Relaxed point defects in TiPtSn (F-43m)

Each is one defect in a periodic cell, named by the atoms that it adds and removes. Nearby atoms may have rearranged, and its site needn't be the most stable one. Unless it was free, the lattice is the bulk crystal's, which may come from another functional.

One interstitial Pt atom (Pt37Sn36Ti36, charge +2, atomic moments summing to 1.8 μB), relaxed in r2SCAN:
109
Lattice="0 -6.1883 12.3766 12.3766 0 6.1883 -6.1883 12.3766 0" pbc="T T T"
Pt -1.547 4.643 1.55
Pt 1.543 1.55 1.559
Sn -0.001 -0.002 3.099
Ti 3.1 -0.003 3.091
Sn 6.187 0.001 3.094
Ti 0.008 3.104 3.079
Sn 3.105 3.094 3.088
Ti -3.099 6.193 3.088
Sn -0.003 6.199 3.089
Sn -3.086 9.275 3.09
Ti 0 9.286 3.092
Pt 1.559 -1.559 4.63
Pt 4.638 1.546 4.644
Pt 1.581 4.677 4.606
Pt -1.546 7.732 4.645
Pt 4.645 7.745 4.635
Pt 1.545 10.833 4.639
Pt -1.548 1.548 4.656
Ti 0.045 -0.05 6.148
Sn 0.067 3.158 6.126
Sn 3.091 -0.001 6.187
Ti 6.185 0 6.186
Sn 9.277 0.002 6.184
Ti 12.364 0.01 6.203
Ti 3.115 3.105 6.177
Sn 6.182 3.086 6.198
Ti 9.277 3.09 6.197
Sn -3.096 6.186 6.187
Ti 0.009 6.209 6.177
Sn 3.103 6.201 6.189
Ti 6.181 6.189 6.19
Sn 9.281 6.186 6.189
Sn -6.185 9.282 6.188
Ti -3.089 9.276 6.183
Sn -0.002 9.289 6.184
Ti 3.09 9.287 6.185
Sn 6.176 9.283 6.199
Pt 4.635 -1.546 7.732
Pt -1.542 1.548 7.745
Pt 1.535 1.546 7.738
Pt 7.738 1.546 7.74
Pt -1.546 4.628 7.737
Pt 4.635 4.641 7.735
Pt -4.64 7.734 7.737
Pt 1.539 7.732 7.728
Pt 7.737 7.737 7.731
Pt 4.633 10.837 7.741
Ti 0.01 -3.118 9.295
Sn 3.101 -3.1 9.28
Ti 3.118 -0.01 9.292
Sn 6.181 0.003 9.273
Ti 9.271 -0.009 9.264
Ti 0.051 3.138 9.331
Sn 3.094 3.096 9.285
Ti 6.181 3.099 9.278
Sn 9.28 3.097 9.285
Ti -3.103 6.205 9.292
Sn 0.003 6.184 9.284
Ti 3.096 6.196 9.283
Sn 6.179 6.197 9.275
Ti -0.01 9.271 9.27
Sn 3.092 9.274 9.272
Ti 6.187 9.281 9.276
Sn 0.068 -0.067 9.352
Sn -3.158 3.159 9.351
Pt 7.7 -1.58 10.796
Pt -1.545 1.547 10.821
Pt 4.643 1.548 10.83
Pt 1.562 4.654 10.843
Pt 7.723 4.654 10.819
Pt -1.549 7.725 10.826
Pt 4.64 7.742 10.832
Pt 1.584 -1.581 10.867
Pt -4.678 4.677 10.865
Sn 9.221 -0.068 12.316
Ti 9.239 3.138 12.333
Sn -0.004 -3.1 12.385
Ti 3.108 -3.106 12.39
Sn 6.181 -3.105 12.378
Ti 9.274 -3.114 12.369
Ti 0.011 -0.008 12.401
Sn 3.101 0.005 12.385
Ti 6.173 -0.009 12.367
Ti -3.105 3.104 12.398
Sn 0.002 3.098 12.376
Ti 3.103 3.099 12.382
Sn 6.19 3.096 12.376
Sn -3.093 6.195 12.389
Ti 0.005 6.192 12.384
Sn 3.102 6.193 12.386
Ti 6.184 6.195 12.373
Pt 7.738 -4.637 13.926
Pt 4.653 -1.542 13.923
Pt 10.833 -1.539 13.929
Pt 7.751 1.548 13.924
Pt 1.547 1.553 13.919
Pt -1.545 4.639 13.921
Pt 4.646 4.639 13.927
Ti 6.186 -3.1 15.475
Sn 9.279 -3.093 15.476
Ti 3.108 0.013 15.462
Sn 6.192 0.001 15.474
Ti 9.241 -0.048 15.52
Sn 3.088 3.1 15.47
Ti 6.169 3.105 15.48
Ti 3.092 6.192 15.473
Sn 6.177 6.196 15.47
Pt 10.826 -4.634 17.02
Pt 7.722 -1.558 17.033

One interstitial Pt atom (Pt37Sn36Ti36), relaxed in r2SCAN:
109
Lattice="0 -6.1883 12.3766 12.3766 0 6.1883 -6.1883 12.3766 0" pbc="T T T"
Ti -0.006 0.007 0.013
Pt -1.547 4.641 1.547
Pt 1.552 1.548 1.552
Sn 0.005 -0.008 3.087
Ti 3.1 -0.007 3.087
Sn 6.189 0 3.097
Ti 0.007 3.101 3.083
Sn 3.103 3.091 3.091
Ti -3.098 6.193 3.083
Sn 0.001 6.196 3.084
Sn -3.083 9.271 3.079
Ti 0.006 9.284 3.089
Pt 1.564 -1.567 4.62
Pt -1.547 1.546 4.597
Pt 4.634 1.538 4.643
Pt 1.58 4.673 4.606
Pt -1.541 7.734 4.634
Pt 4.646 7.74 4.639
Pt 1.546 10.831 4.639
Sn 0.04 3.144 6.138
Ti 0.028 -0.05 6.15
Sn 3.088 -0.009 6.184
Ti 6.183 -0.003 6.188
Sn 9.276 -0.001 6.19
Ti 3.095 3.1 6.178
Sn 6.17 3.082 6.2
Ti 9.275 3.087 6.199
Sn -3.1 6.195 6.175
Ti 0.008 6.199 6.177
Sn 3.099 6.197 6.188
Ti 6.179 6.183 6.191
Sn 9.273 6.179 6.194
Sn -6.18 9.273 6.18
Ti -3.089 9.273 6.177
Sn -0.001 9.283 6.182
Ti 3.094 9.284 6.183
Sn 6.182 9.28 6.192
Pt 4.636 -1.551 7.73
Pt -1.521 1.543 7.746
Pt 1.567 1.543 7.736
Pt 7.729 1.542 7.739
Pt 4.628 4.642 7.736
Pt -1.546 4.688 7.736
Pt -4.639 7.735 7.735
Pt 1.547 7.737 7.728
Pt 7.732 7.735 7.727
Pt 4.637 10.828 7.733
Ti 0.009 -3.111 9.295
Sn 3.101 -3.102 9.279
Sn 0.042 -0.059 9.339
Ti 3.099 -0.009 9.29
Sn 6.177 0.001 9.277
Ti 9.274 -0.01 9.272
Sn -3.129 3.14 9.33
Ti 0.034 3.135 9.328
Sn 3.089 3.099 9.287
Ti 6.178 3.099 9.276
Sn 9.271 3.099 9.276
Ti -3.098 6.199 9.289
Sn 0.011 6.195 9.29
Ti 3.096 6.197 9.284
Sn 6.176 6.197 9.27
Ti -0.008 9.274 9.271
Sn 3.095 9.278 9.274
Ti 6.191 9.278 9.272
Pt 7.705 -1.577 10.801
Pt 4.641 1.553 10.828
Pt 1.568 4.661 10.85
Pt 7.719 4.659 10.811
Pt -1.544 7.733 10.832
Pt 4.641 7.742 10.825
Pt 1.586 -1.581 10.866
Pt -1.544 1.547 10.878
Pt -4.67 4.673 10.858
Sn 9.246 -0.048 12.333
Ti 9.255 3.132 12.338
Sn -0.002 -3.101 12.385
Ti 3.109 -3.104 12.389
Sn 6.188 -3.1 12.382
Ti 9.278 -3.104 12.371
Ti 0.012 -0.007 12.391
Sn 3.106 0.004 12.383
Ti 6.187 -0.004 12.368
Ti -3.1 3.103 12.388
Sn 0.013 3.102 12.384
Ti 3.107 3.103 12.382
Sn 6.192 3.1 12.372
Sn -3.088 6.192 12.383
Ti 0.009 6.196 12.383
Sn 3.108 6.201 12.388
Ti 6.187 6.196 12.369
Pt 7.737 -4.639 13.93
Pt 10.829 -1.598 13.929
Pt 4.651 -1.546 13.927
Pt 7.719 1.547 13.925
Pt 1.558 1.553 13.922
Pt -1.538 4.644 13.921
Pt 4.65 4.646 13.926
Ti 6.183 -3.103 15.479
Sn 9.274 -3.104 15.486
Ti 3.111 0.011 15.462
Sn 6.193 -0.003 15.477
Ti 9.255 -0.045 15.514
Sn 3.099 3.101 15.471
Ti 6.188 3.104 15.477
Ti 3.096 6.19 15.474
Sn 6.183 6.197 15.47
Pt 10.827 -4.643 17.028
Pt 7.715 -1.567 17.039

One interstitial Pt atom (Pt37Sn36Ti36, charge +1, atomic moments summing to 0.9 μB), relaxed in r2SCAN:
109
Lattice="0 -6.1883 12.3766 12.3766 0 6.1883 -6.1883 12.3766 0" pbc="T T T"
Ti -0.007 0.007 0.019
Pt -1.55 4.643 1.547
Pt 1.546 1.55 1.561
Sn 0.003 -0.006 3.099
Ti 3.098 -0.009 3.09
Sn 6.184 -0.002 3.101
Ti 0.006 3.105 3.082
Sn 3.105 3.095 3.091
Ti -3.098 6.196 3.085
Sn -0.002 6.201 3.083
Sn -3.088 9.275 3.08
Ti 0.002 9.289 3.09
Pt 1.559 -1.564 4.626
Pt -1.546 1.547 4.641
Pt 1.579 4.676 4.607
Pt -1.542 7.741 4.633
Pt 4.653 7.738 4.633
Pt 1.546 10.83 4.641
Pt 4.626 1.537 4.65
Sn 0.04 3.172 6.136
Ti 0.018 -0.074 6.161
Sn 3.075 -0.001 6.19
Ti 6.184 0.001 6.191
Sn 9.274 -0.003 6.193
Ti 3.094 3.103 6.177
Sn 6.172 3.082 6.201
Ti 9.276 3.084 6.198
Ti -3.112 3.16 6.153
Sn -3.102 6.208 6.172
Ti 0.008 6.217 6.178
Sn 3.101 6.202 6.188
Ti 6.178 6.178 6.191
Sn 9.275 6.181 6.183
Ti -3.092 9.278 6.18
Sn -0.005 9.293 6.185
Ti 3.097 9.287 6.184
Sn 6.179 9.279 6.197
Pt 4.628 -1.539 7.731
Pt 1.516 1.547 7.738
Pt 7.733 1.546 7.744
Pt 4.622 4.637 7.738
Pt -1.544 4.706 7.735
Pt -4.638 7.734 7.739
Pt 1.546 7.745 7.726
Pt 7.735 7.731 7.723
Pt 4.638 10.833 7.741
Pt -1.542 1.563 7.756
Ti 0.008 -3.127 9.297
Sn 3.099 -3.095 9.281
Sn 0.04 -0.085 9.335
Ti 3.1 -0.002 9.296
Sn 6.176 0.006 9.277
Ti 9.271 -0.007 9.273
Sn 3.08 3.096 9.286
Ti 6.18 3.102 9.276
Sn 9.275 3.099 9.283
Sn -3.134 3.176 9.338
Ti 0.026 3.166 9.32
Ti -3.098 6.214 9.292
Sn 0.012 6.214 9.294
Ti 3.092 6.199 9.282
Sn 6.177 6.193 9.268
Ti -0.011 9.283 9.272
Sn 3.095 9.278 9.276
Ti 6.19 9.273 9.273
Pt 7.704 -1.572 10.802
Pt -1.546 1.547 10.832
Pt 4.641 1.561 10.831
Pt 1.562 4.661 10.845
Pt 7.723 4.656 10.813
Pt -1.549 7.741 10.838
Pt 4.638 7.732 10.823
Pt 1.582 -1.573 10.868
Pt -4.673 4.674 10.865
Sn 9.25 -0.079 12.332
Sn -0.003 -3.101 12.387
Ti 3.107 -3.098 12.397
Sn 6.187 -3.098 12.387
Ti 9.276 -3.124 12.372
Ti 0.009 -0.004 12.391
Sn 3.106 0.009 12.386
Ti 6.188 -0.001 12.366
Ti -3.104 3.103 12.39
Sn 0.006 3.101 12.374
Ti 3.103 3.106 12.382
Sn 6.203 3.095 12.376
Sn -3.091 6.199 12.389
Ti 0.004 6.197 12.384
Sn 3.107 6.192 12.39
Ti 6.188 6.193 12.369
Sn 6.199 9.256 12.364
Pt 7.731 -4.648 13.93
Pt 10.83 -1.62 13.927
Pt 4.657 -1.536 13.932
Pt 7.77 1.547 13.925
Pt 1.551 1.558 13.917
Pt -1.541 4.641 13.917
Pt 4.656 4.635 13.924
Ti 6.181 -3.108 15.481
Sn 9.271 -3.125 15.488
Ti 9.266 -0.08 15.504
Ti 3.108 0.018 15.461
Sn 6.207 0.001 15.475
Sn 3.096 3.099 15.472
Ti 6.189 3.103 15.48
Ti 3.096 6.181 15.475
Sn 6.181 6.193 15.471
Pt 10.829 -4.649 17.033
Pt 7.719 -1.569 17.036
